Relaxed point defects in CuAlS2 (I-42d)

Each is one defect in a periodic cell, named by the atoms that it adds and removes. Nearby atoms may have rearranged, and its site needn't be the most stable one. Unless it was free, the lattice is the bulk crystal's, which may come from another functional.

Cu in place of one S atom (Al12Cu13S23, charge -4, atomic moments summing to 0.4 μB), loosely relaxed in r2SCAN:
48
Lattice="2.648 -7.9439 -5.2366 2.648 7.9439 -5.2366 7.9439 -2.648 5.2366" pbc="T T T"
Cu 5.371 -2.57 -7.861
Cu 5.793 2.066 -7.082
S 3.969 -3.958 -6.701
S 6.739 -1.378 -6.473
S 3.79 1.228 -6.282
Cu 2.718 -2.606 -5.322
Al 5.427 0.001 -5.324
Al 5.02 -5.445 -5.151
Cu 8.088 -2.621 -5.092
Al 11.936 -0.623 -4.499
Cu 3.514 -6.609 -3.982
S 11.829 -4.057 -3.973
S 6.575 -3.981 -4.012
S 4.082 -1.296 -3.97
S 4.052 4.029 -3.986
S 9.596 -1.289 -3.938
S 6.642 1.327 -3.911
Al 5.309 -2.7 -2.7
Cu 8.07 -0.082 -2.693
Cu 2.668 0.012 -2.679
Al 5.295 2.653 -2.671
Cu 7.765 -5.338 -2.599
Al 10.641 -2.683 -2.59
Al 5.008 -7.487 -2.505
S 9.095 -9.159 -1.533
S 9.225 -3.948 -1.359
S 6.624 -1.358 -1.381
S 1.26 -1.3 -1.385
S 3.943 1.432 -1.404
S 9.256 1.405 -1.356
S 6.61 3.944 -1.358
S 3.936 -3.791 -1.281
S 6.682 -6.75 -1.243
Cu 10.338 5.232 -0.279
Cu 5.28 -5.351 -0.195
Al 7.908 -2.656 -0.053
Cu 5.203 -0.01 -0.095
Al 2.638 -2.468 -0.01
Al 7.876 2.629 -0.035
Cu 10.475 0.121 0.086
S 6.567 -3.919 1.245
S 6.577 1.322 1.228
S 9.259 -6.382 1.304
S 9.151 -1.317 1.283
S 3.788 -1.145 1.307
Cu 5.104 -2.591 2.438
Al 7.896 -5.226 2.533
Al 7.872 0.037 2.586

Cu in place of one Al atom (Al11Cu13S24, charge -2), relaxed in r2SCAN:
48
Lattice="2.648 -7.9439 -5.2366 2.648 7.9439 -5.2366 7.9439 -2.648 5.2366" pbc="T T T"
Cu 5.334 -2.66 -7.862
Cu 5.267 2.644 -7.857
Al 7.901 -0.06 -7.834
S 6.619 -1.306 -6.579
S 3.97 1.3 -6.569
S 3.967 -4.018 -6.549
Cu 7.916 -2.627 -5.277
Cu 2.664 2.609 -5.267
Al 5.309 -5.292 -5.242
Cu 2.671 -2.635 -5.2
Cu 13.221 -2.645 -5.205
Cu 5.296 -0.003 -5.233
Al 10.55 0.004 -5.233
Cu 7.93 2.635 -5.178
Al 5.303 5.257 -5.236
S 4.023 -6.614 -3.937
S 6.572 -3.964 -3.926
S 11.862 -3.976 -3.907
S 3.985 -1.327 -3.906
S 9.284 -1.334 -3.943
S 6.614 1.309 -3.906
S 4.026 3.938 -3.935
Al 5.233 -2.618 -2.655
Al 5.368 2.607 -2.665
Cu 7.937 -5.285 -2.614
Al 10.622 -2.58 -2.591
Cu 2.651 -0.038 -2.599
Cu 7.952 0.021 -2.61
Al 10.591 2.642 -2.611
Cu 7.939 5.294 -2.621
S 9.258 -9.218 -1.303
S 6.604 -6.666 -1.326
S 3.983 -3.953 -1.307
S 9.28 -3.926 -1.32
S 1.307 -1.381 -1.275
S 6.625 -1.385 -1.314
S 3.98 1.38 -1.321
S 9.279 1.376 -1.283
S 6.62 3.935 -1.298
Al 7.962 -2.649 -0.013
Cu 5.303 0 -0.022
Al 7.949 2.668 -0.001
S 9.201 -6.614 1.29
S 6.681 -3.961 1.311
S 3.94 -1.328 1.284
S 9.228 -1.326 1.322
S 6.661 1.326 1.303
Al 7.944 -0.001 2.619

Cu in place of one Al atom (Al11Cu13S24, charge -1, atomic moments summing to 0.9 μB), relaxed in r2SCAN:
48
Lattice="2.648 -7.9439 -5.2366 2.648 7.9439 -5.2366 7.9439 -2.648 5.2366" pbc="T T T"
Cu 5.284 0.006 -10.446
Cu 5.337 -2.665 -7.873
Al 7.924 -0.031 -7.853
Cu 5.254 2.643 -7.859
S 6.607 -1.29 -6.601
S 3.989 1.278 -6.575
S 3.967 -4.009 -6.547
Cu 7.895 -2.612 -5.288
Cu 2.68 2.601 -5.284
Al 5.307 -5.288 -5.243
Cu 2.666 -2.637 -5.198
Cu 5.31 -0.006 -5.229
Al 10.564 0.001 -5.241
Cu 7.926 2.639 -5.189
Al 5.306 5.266 -5.235
S 4.02 -6.607 -3.936
S 6.568 -3.955 -3.924
S 11.869 -3.98 -3.916
S 3.976 -1.321 -3.905
S 9.286 -1.332 -3.94
S 6.615 1.322 -3.902
S 4.027 3.932 -3.935
Cu 7.932 -5.283 -2.621
Al 5.238 -2.613 -2.641
Al 10.609 -2.617 -2.602
Cu 2.646 -0.034 -2.595
Cu 7.946 0.02 -2.613
Al 5.352 2.607 -2.636
Al 10.597 2.647 -2.61
S 9.264 -9.225 -1.305
S 6.609 -6.658 -1.319
S 3.98 -3.954 -1.307
S 9.276 -3.937 -1.316
S 1.308 -1.378 -1.273
S 6.624 -1.378 -1.309
S 3.975 1.371 -1.312
S 9.278 1.362 -1.288
S 6.617 3.946 -1.292
Al 7.958 -2.653 -0.008
Cu 5.302 -0.003 -0.014
Al 7.94 2.658 0.008
S 9.208 -6.619 1.298
S 6.677 -3.967 1.313
S 3.942 -1.331 1.293
S 9.233 -1.328 1.318
S 6.658 1.322 1.309
Cu 5.297 -2.653 2.615
Al 7.947 0 2.622

Al in place of one S atom (Al13Cu12S23, charge +1), relaxed in r2SCAN:
48
Lattice="2.648 -7.9439 -5.2366 2.648 7.9439 -5.2366 7.9439 -2.648 5.2366" pbc="T T T"
Cu 5.457 -2.558 -7.942
Al 7.862 -0.164 -7.712
Cu 5.037 2.82 -7.629
S 3.987 -3.844 -6.748
S 4.049 1.162 -6.549
S 6.68 -1.489 -6.35
Al 5.188 -5.171 -5.402
Cu 2.705 -2.64 -5.288
Cu 2.754 2.61 -5.297
Al 5.376 -0.095 -5.171
Cu 8.067 -2.817 -5.101
Al 3.757 -6.676 -3.956
S 11.929 -3.983 -3.962
S 4.071 3.956 -3.967
S 6.554 -4.069 -3.919
S 4.007 -1.351 -3.904
S 9.359 -1.344 -3.911
S 6.63 1.3 -3.919
Cu 7.958 -5.361 -2.628
Al 5.332 -2.682 -2.644
Al 10.604 -2.702 -2.636
Cu 2.697 0.05 -2.631
Cu 7.981 -0.023 -2.606
Al 5.34 2.633 -2.627
S 9.312 -9.127 -1.365
S 6.623 -6.709 -1.312
S 4.008 -3.97 -1.308
S 9.268 -3.964 -1.346
S 6.623 -1.372 -1.322
S 1.393 -1.344 -1.318
S 9.355 1.339 -1.344
S 3.98 1.407 -1.323
S 6.693 3.918 -1.331
Cu 10.323 5.116 -0.32
Al 7.991 2.602 -0.052
Al 7.937 -7.936 0.002
Cu 5.344 -5.334 0.003
Al 2.722 -2.64 0.029
Al 7.974 -2.645 -0.04
Cu 5.271 -0.011 -0.035
S 6.661 1.324 1.232
S 9.287 -6.605 1.261
S 6.7 -3.974 1.286
S 3.978 -1.326 1.35
S 9.281 -1.321 1.255
Al 8.009 0.066 2.511
Al 7.992 -5.276 2.595
Cu 5.387 -2.64 2.633

Al in place of one S atom (Al13Cu12S23, charge +3), relaxed in r2SCAN:
48
Lattice="2.648 -7.9439 -5.2366 2.648 7.9439 -5.2366 7.9439 -2.648 5.2366" pbc="T T T"
Cu 5.314 -2.705 -7.846
Al 8.082 -0.154 -7.701
Cu 4.981 2.894 -7.6
S 4.011 1.202 -6.58
S 3.95 -3.991 -6.534
S 6.614 -1.35 -6.532
Al 5.477 -5.138 -5.405
Cu 2.672 -2.582 -5.261
Cu 2.734 2.64 -5.315
Cu 7.966 -2.696 -5.218
Al 5.349 -0.027 -5.179
Al 10.563 0.037 -5.217
Al 5.303 5.3 -5.201
Al 3.37 -6.629 -3.889
S 6.597 -3.978 -3.887
S 11.889 -4.031 -3.886
S 4.005 -1.313 -3.922
S 9.309 -1.326 -3.946
S 6.637 1.319 -3.937
S 4.025 3.952 -3.932
Cu 7.969 -5.315 -2.641
Al 10.54 -2.682 -2.642
Al 5.294 -2.61 -2.612
Cu 2.663 0.032 -2.625
Cu 7.97 -0.002 -2.614
Al 5.35 2.636 -2.645
S 9.297 -9.153 -1.311
S 6.624 -6.619 -1.308
S 9.259 -3.951 -1.325
S 3.98 -3.932 -1.3
S 1.357 -1.32 -1.296
S 6.636 -1.348 -1.321
S 4.019 1.342 -1.324
S 9.319 1.354 -1.341
S 6.649 3.934 -1.311
Cu 10.275 5.073 -0.237
Cu 5.312 -5.274 0.015
Al 7.966 -2.625 -0.026
Cu 5.34 -0.005 -0.003
Al 7.954 2.592 -0.041
S 9.256 -6.56 1.265
S 6.671 -3.937 1.293
S 3.986 -1.317 1.308
S 9.299 -1.314 1.259
S 6.67 1.322 1.301
Al 8.014 0.012 2.536
Al 7.943 -5.242 2.617
Cu 5.354 -2.636 2.654

Al in place of one S atom (Al13Cu12S23, charge -1, atomic moments summing to 0.9 μB), relaxed in r2SCAN:
48
Lattice="2.648 -7.9439 -5.2366 2.648 7.9439 -5.2366 7.9439 -2.648 5.2366" pbc="T T T"
Cu 5.397 -2.539 -7.907
Al 7.846 -0.018 -7.795
Cu 5.122 2.779 -7.669
S 3.992 -3.883 -6.704
S 3.959 1.226 -6.463
S 6.682 -1.409 -6.397
Al 5.182 -5.265 -5.305
Cu 2.688 -2.654 -5.277
Al 5.345 -0.063 -5.211
Cu 2.667 2.671 -5.215
Cu 8.045 -2.727 -5.121
S 11.856 -3.988 -3.958
S 4.048 4 -3.953
Al 3.697 -6.611 -3.921
S 6.596 -4.013 -3.93
S 4.018 -1.351 -3.911
S 9.371 -1.319 -3.898
S 6.612 1.315 -3.932
Cu 7.93 -5.336 -2.6
Al 5.323 -2.699 -2.643
Al 10.619 -2.669 -2.607
Cu 2.684 0.035 -2.634
Cu 7.964 -0.01 -2.611
Al 5.323 2.656 -2.645
S 9.253 -9.187 -1.379
S 3.994 1.414 -1.36
S 6.646 -6.697 -1.266
S 3.989 -3.919 -1.274
S 9.262 -3.94 -1.324
S 1.352 -1.355 -1.347
S 6.613 -1.368 -1.322
S 9.297 1.367 -1.319
S 6.655 3.929 -1.327
Cu 10.44 5.181 -0.187
Al 7.984 -7.935 0.01
Cu 5.331 -5.313 -0.007
Al 2.688 -2.592 0.012
Al 7.953 -2.635 -0.022
Cu 5.247 -0.003 -0.04
Al 7.932 2.621 -0.013
S 9.242 -6.573 1.303
S 6.668 -3.954 1.292
S 3.948 -1.31 1.337
S 9.223 -1.313 1.301
S 6.626 1.312 1.265
Al 7.953 -5.27 2.601
Cu 5.303 -2.649 2.592
Al 7.955 0.054 2.589

Al in place of one S atom (Al13Cu12S23, charge -3), loosely relaxed in r2SCAN:
48
Lattice="2.648 -7.9439 -5.2366 2.648 7.9439 -5.2366 7.9439 -2.648 5.2366" pbc="T T T"
Cu 5.337 -2.611 -7.829
S 4.029 -4.022 -6.604
S 6.728 -1.327 -6.526
S 3.948 1.193 -6.471
Cu 2.686 -2.723 -5.273
Cu 8.031 -2.678 -5.25
Al 5.343 -0.103 -5.284
Cu 2.656 2.63 -5.248
Cu 8.007 2.568 -5.197
Al 5.232 5.45 -5.14
Al 5.154 -5.477 -4.924
Al 3.322 -6.708 -3.964
S 11.802 -4.119 -3.983
S 6.731 -3.993 -3.961
S 9.404 -1.371 -3.953
S 6.6 1.269 -3.954
S 4.01 3.973 -3.955
S 4.045 -1.382 -3.935
Al 5.172 -7.607 -2.723
Al 5.323 -2.791 -2.696
Cu 8.002 -0.061 -2.666
Al 5.28 2.589 -2.666
Cu 7.988 -5.337 -2.598
Cu 3.779 -4.992 -2.609
Al 10.671 -2.692 -2.635
Cu 2.716 0.002 -2.632
S 9.17 -9.221 -1.505
S 1.302 -1.36 -1.371
S 6.662 -1.399 -1.381
S 6.641 3.873 -1.389
S 9.311 -3.947 -1.319
S 9.277 1.34 -1.347
S 3.995 1.377 -1.348
S 6.705 -6.663 -1.24
S 4.16 -3.67 -0.962
Cu 10.326 5.13 -0.255
Cu 5.248 -0.078 -0.083
Al 8.045 -7.959 0.002
Al 7.97 -2.649 -0.048
Al 7.873 2.553 -0.044
S 9.227 -6.596 1.325
S 6.697 -3.949 1.297
S 9.241 -1.345 1.29
S 6.624 1.232 1.259
S 3.879 -1.239 1.368
Cu 5.204 -2.683 2.488
Al 7.948 -5.306 2.572
Al 7.989 0.016 2.611

Al in place of one S atom (Al13Cu12S23, charge +2, atomic moments summing to 0.5 μB), relaxed in r2SCAN:
48
Lattice="2.648 -7.9439 -5.2366 2.648 7.9439 -5.2366 7.9439 -2.648 5.2366" pbc="T T T"
Cu 5.401 -2.63 -7.908
Al 7.982 -0.159 -7.715
Cu 5.028 2.831 -7.631
S 3.983 -3.918 -6.66
S 4.043 1.171 -6.565
S 6.663 -1.432 -6.44
Al 5.322 -5.179 -5.393
Cu 2.693 -2.625 -5.284
Cu 2.751 2.609 -5.31
Cu 8.032 -2.766 -5.165
Al 5.374 -0.073 -5.176
Al 10.585 0.011 -5.231
S 4.058 3.944 -3.958
Al 3.62 -6.659 -3.93
S 6.582 -4.031 -3.917
S 11.919 -4.013 -3.931
S 4.011 -1.341 -3.919
S 9.345 -1.343 -3.93
S 6.638 1.302 -3.926
Cu 7.968 -5.343 -2.648
Al 5.321 -2.656 -2.637
Al 10.585 -2.699 -2.643
Cu 2.687 0.034 -2.637
Cu 7.985 -0.02 -2.612
Al 5.347 2.628 -2.635
S 9.319 -9.148 -1.343
S 6.637 -6.671 -1.316
S 4.005 -3.966 -1.312
S 9.272 -3.965 -1.344
S 6.634 -1.368 -1.329
S 1.387 -1.339 -1.311
S 9.349 1.337 -1.346
S 4 1.368 -1.325
S 6.683 3.918 -1.329
Cu 10.315 5.095 -0.276
Al 7.984 2.591 -0.054
Cu 5.338 -5.318 0.007
Al 2.7 -2.655 0.024
Al 7.976 -2.645 -0.042
Cu 5.304 -0.018 -0.028
S 9.293 -1.327 1.25
S 9.281 -6.594 1.258
S 6.696 -3.966 1.285
S 3.988 -1.331 1.326
S 6.673 1.315 1.254
Al 8.019 0.036 2.516
Al 7.979 -5.269 2.601
Cu 5.385 -2.643 2.64

Al in place of one S atom (Al13Cu12S23, charge -2, atomic moments summing to 0.5 μB), relaxed in r2SCAN:
48
Lattice="2.648 -7.9439 -5.2366 2.648 7.9439 -5.2366 7.9439 -2.648 5.2366" pbc="T T T"
Al 7.477 0.061 -8.129
Cu 5.281 -2.648 -7.902
S 3.952 -4.033 -6.651
S 3.995 1.225 -6.588
S 6.646 -1.423 -6.508
Al 5.337 -0.085 -5.294
Al 4.763 -5.719 -5.197
Cu 8.067 -2.672 -5.218
Cu 3.084 -7.721 -5.111
S 11.836 -4.027 -4.005
S 4.002 -1.335 -3.967
S 6.567 1.308 -3.975
S 4.016 3.96 -3.991
S 6.632 -3.91 -3.931
S 9.378 -1.348 -3.911
Al 3.038 -6.199 -3.343
Cu 5.177 -5.423 -2.797
Al 5.364 -2.594 -2.663
Cu 2.659 0.007 -2.661
Cu 7.96 -0.008 -2.672
Cu 7.803 -5.345 -2.556
Al 10.605 -2.742 -2.64
Al 5.241 2.603 -2.646
S 9.289 -9.301 -1.377
S 6.617 3.884 -1.376
S 6.638 -6.842 -1.256
S 9.26 -3.981 -1.306
S 4.054 -3.808 -1.272
S 1.314 -1.364 -1.344
S 6.636 -1.31 -1.3
S 3.91 1.382 -1.332
S 9.266 1.35 -1.338
Cu 5.349 -5.34 -0.099
Cu 10.612 -0.031 -0.053
Al 8.051 -7.994 0.002
Cu 10.594 -5.393 -0.026
Al 7.941 -2.655 -0.037
Al 2.661 -2.598 -0.004
Cu 5.187 -0.015 -0.036
Al 7.889 2.601 -0.023
S 6.657 -3.974 1.278
S 3.836 -1.273 1.34
S 9.21 -1.319 1.259
S 6.578 1.303 1.271
S 9.277 -6.672 1.375
Al 7.948 -5.307 2.587
Cu 5.241 -2.622 2.563
Al 7.892 0.006 2.572

Al in place of one S atom (Al13Cu12S23, charge -4, atomic moments summing to 0.4 μB), loosely relaxed in r2SCAN:
48
Lattice="2.648 -7.9439 -5.2366 2.648 7.9439 -5.2366 7.9439 -2.648 5.2366" pbc="T T T"
Cu 5.292 -2.578 -7.8
S 4.004 -4.006 -6.585
S 6.715 -1.306 -6.514
S 3.913 1.216 -6.469
Cu 8.099 -2.641 -5.306
Al 5.328 -0.065 -5.286
Cu 2.706 -2.685 -5.241
Cu 8.009 2.545 -5.226
Al 5.23 5.422 -5.075
Al 5.14 -5.413 -4.85
S 11.779 -4.117 -3.992
S 6.861 -3.998 -4.038
S 9.417 -1.346 -3.957
S 6.604 1.276 -3.953
Al 3.296 -6.702 -3.919
S 4.053 -1.328 -3.933
S 3.95 3.974 -3.907
Al 5.243 -2.954 -2.815
Al 5.151 -7.6 -2.722
Al 5.269 2.583 -2.672
Cu 8.021 -5.363 -2.619
Cu 3.894 -4.96 -2.628
Al 10.667 -2.681 -2.636
Cu 7.954 -0.094 -2.649
Cu 2.726 0.026 -2.62
S 9.19 -9.23 -1.493
S 6.607 -1.476 -1.434
S 9.267 1.335 -1.359
S 6.665 3.875 -1.433
S 6.727 -6.675 -1.251
S 9.307 -3.949 -1.33
S 1.325 -1.374 -1.347
S 3.989 1.396 -1.328
S 4.115 -3.691 -0.863
Cu 10.347 5.118 -0.239
Al 7.945 -2.653 -0.079
Cu 5.252 -0.113 -0.122
Al 7.859 2.55 -0.061
Al 8.081 -7.946 0.011
Cu 10.562 -0.017 0.011
S 6.632 1.201 1.235
S 9.242 -6.571 1.335
S 6.712 -3.966 1.289
S 9.214 -1.363 1.294
S 3.881 -1.217 1.388
Cu 5.237 -2.674 2.462
Al 7.964 -5.294 2.587
Al 7.994 0.016 2.616

Al in place of one Cu atom (Al13Cu11S24, charge +2), loosely relaxed in r2SCAN:
48
Lattice="2.648 -7.9439 -5.2366 2.648 7.9439 -5.2366 7.9439 -2.648 5.2366" pbc="T T T"
Cu 5.32 -2.644 -7.862
Cu 5.266 2.65 -7.867
Al 7.968 -0.061 -7.807
S 3.969 -3.984 -6.553
S 3.981 1.293 -6.551
S 6.602 -1.296 -6.535
Al 5.334 -5.252 -5.293
Cu 7.913 -2.671 -5.223
Cu 2.652 -2.624 -5.236
Al 5.284 0.003 -5.218
Al 10.548 0.037 -5.194
Cu 2.656 2.637 -5.234
Cu 7.932 2.65 -5.245
Al 5.343 5.247 -5.186
S 3.986 -6.649 -3.957
S 11.892 -3.943 -3.953
S 6.562 -3.985 -3.911
S 3.983 -1.312 -3.916
S 9.285 -1.332 -3.946
S 6.589 1.325 -3.935
S 3.998 3.967 -3.93
Al 10.533 2.621 -2.667
Cu 7.946 -5.288 -2.624
Al 5.284 -2.631 -2.621
Al 10.549 -2.591 -2.577
Cu 2.641 0.02 -2.596
Cu 7.936 -0.001 -2.625
Al 5.299 2.635 -2.632
Cu 7.948 5.264 -2.607
S 9.301 -9.24 -1.298
S 6.624 -6.657 -1.326
S 3.954 -3.94 -1.334
S 9.271 -3.943 -1.325
S 6.616 -1.356 -1.315
S 1.298 -1.347 -1.282
S 9.276 1.344 -1.314
S 3.981 1.355 -1.304
S 6.603 3.938 -1.308
Al 7.907 2.608 -0.062
Al 7.941 -2.647 -0.027
Cu 5.313 0.002 0.005
Al 10.586 5.294 -0.002
S 9.236 -6.603 1.3
S 6.646 -3.965 1.289
S 3.958 -1.326 1.32
S 9.243 -1.34 1.297
S 6.661 1.332 1.313
Al 8.011 0.036 2.556

Al in place of one Cu atom (Al13Cu11S24, charge +1, atomic moments summing to 0.4 μB), loosely relaxed in r2SCAN:
48
Lattice="2.648 -7.9439 -5.2366 2.648 7.9439 -5.2366 7.9439 -2.648 5.2366" pbc="T T T"
Al 7.921 -0.036 -7.888
Cu 5.351 -2.66 -7.822
S 3.96 -3.98 -6.543
S 6.632 -1.28 -6.531
S 3.99 1.315 -6.528
Al 5.261 -5.31 -5.275
Cu 7.914 -2.671 -5.207
Al 5.306 0.011 -5.225
Al 10.521 0.103 -5.18
Cu 2.66 2.629 -5.185
Cu 7.948 2.635 -5.233
Al 5.435 5.204 -5.184
S 3.878 -6.762 -4.086
S 6.536 -4.012 -3.938
S 4.009 -1.326 -3.95
S 9.289 -1.322 -3.935
S 6.592 1.329 -3.911
S 4.034 3.972 -3.917
S 11.869 -3.965 -3.827
Cu 2.623 -5.33 -2.707
Cu 2.718 0.057 -2.659
Cu 7.943 -5.286 -2.632
Al 5.288 -2.654 -2.632
Cu 7.943 -0.004 -2.603
Al 5.314 2.649 -2.598
Al 10.551 -2.575 -2.546
Al 10.532 2.74 -2.523
S 6.582 -6.65 -1.362
S 3.985 -4.006 -1.365
S 9.243 -9.103 -1.3
S 9.249 -3.926 -1.311
S 1.54 -1.406 -1.311
S 6.6 -1.364 -1.315
S 9.289 1.327 -1.283
S 3.985 1.369 -1.295
S 6.619 3.964 -1.298
Al 10.393 5.03 -0.282
Al 7.984 2.682 -0.058
Cu 10.554 -5.289 0.02
Al 7.919 -2.644 -0.009
Cu 5.314 0.013 0.013
S 6.641 -3.962 1.295
S 3.984 -1.328 1.331
S 9.209 -1.331 1.328
S 6.671 1.381 1.274
S 9.174 -6.554 1.359
Al 7.965 0.083 2.562
Cu 5.356 -2.658 2.668

One Cu vacancy (Al24Cu23S48, charge -1), relaxed in r2SCAN:
95
Lattice="-7.9439 -7.9439 -5.2366 7.9439 -7.9439 -5.2366 5.2959 -5.2959 10.4732" pbc="T T T"
S 1.356 -14.59 -9.194
Cu 0.022 -13.269 -7.885
S 1.334 -17.174 -6.552
S 1.32 -11.883 -6.553
S -3.965 -11.882 -6.539
Cu 2.647 -13.248 -5.244
Al 0.002 -10.597 -5.245
Al 5.318 -10.572 -5.209
Cu -2.655 -7.949 -5.239
Cu 2.658 -7.945 -5.236
S 6.592 -9.248 -3.959
S 4.018 -17.209 -3.924
S 1.279 -14.568 -3.931
S -1.282 -11.917 -3.926
S 4.006 -11.926 -3.933
S -4.014 -9.276 -3.926
S 1.281 -9.268 -3.932
S -1.285 -6.623 -3.933
S 4.017 -6.615 -3.926
Al 5.317 -7.975 -2.654
Cu 2.647 -15.887 -2.618
Al 0.001 -13.243 -2.618
Al 5.295 -13.234 -2.62
Cu -2.648 -10.589 -2.619
Cu 2.651 -10.592 -2.622
Cu 7.925 -10.568 -2.644
Al -5.313 -7.916 -2.65
Al 0 -7.942 -2.618
Cu -2.648 -5.29 -2.622
Cu 2.654 -5.294 -2.621
S 3.998 -19.833 -1.275
S -1.326 -14.52 -1.305
S 3.974 -14.522 -1.306
S 1.326 -11.956 -1.309
S 6.626 -11.955 -1.313
S -1.32 -9.227 -1.307
S 3.971 -9.228 -1.31
S -3.967 -6.661 -1.315
S 1.322 -6.655 -1.308
S 6.614 -6.664 -1.318
S -1.331 -3.931 -1.312
Cu 5.3 -15.896 0.002
Al 2.646 -13.245 0.005
Al 7.946 -13.237 0.001
Cu -5.293 -10.587 0.002
Cu 0.001 -10.593 0.006
Cu 5.3 -10.592 -0.003
Al -2.653 -7.942 0
Al 2.653 -7.941 -0.007
Al 7.947 -7.946 -0.023
Cu -0.001 -5.286 0.003
Cu 5.303 -5.305 -0.002
Al 2.626 -2.625 -0.032
S 3.929 -17.217 1.307
S 1.36 -14.557 1.319
S 6.666 -14.567 1.311
S -1.368 -11.903 1.315
S 3.93 -11.912 1.308
S 9.232 -11.918 1.311
S 1.369 -9.262 1.307
S 6.668 -9.268 1.305
S -1.363 -6.619 1.308
S 3.933 -6.62 1.312
S 1.37 -3.968 1.311
Al 2.645 -15.9 2.613
Al 7.956 -15.892 2.625
Cu -0.029 -13.254 2.643
Cu 5.297 -13.239 2.614
Cu 10.618 -13.214 2.644
Al 2.641 -10.594 2.625
Al 7.953 -10.589 2.621
Cu 0.002 -7.941 2.621
Cu 5.302 -7.943 2.616
Al 2.65 -5.286 2.618
Al -2.677 -10.609 2.658
S 3.971 -14.606 3.922
S 9.275 -14.606 3.927
S 1.32 -11.874 3.927
S 6.62 -11.876 3.927
S -1.314 -9.306 3.926
S 3.975 -9.307 3.923
S 9.259 -9.298 3.932
S 1.33 -6.578 3.928
S 3.979 -4.012 3.933
Al 5.299 -10.588 5.24
Al 10.613 -10.612 5.206
Cu 2.658 -7.939 5.24
Cu 7.94 -7.94 5.247
Al -0.022 -10.613 5.267
Al 5.296 -5.295 5.258
S 1.288 -9.261 6.537
S 6.576 -9.269 6.55
S 4.016 -6.625 6.555
Al 5.325 -7.923 7.892
S 6.595 -6.644 9.195
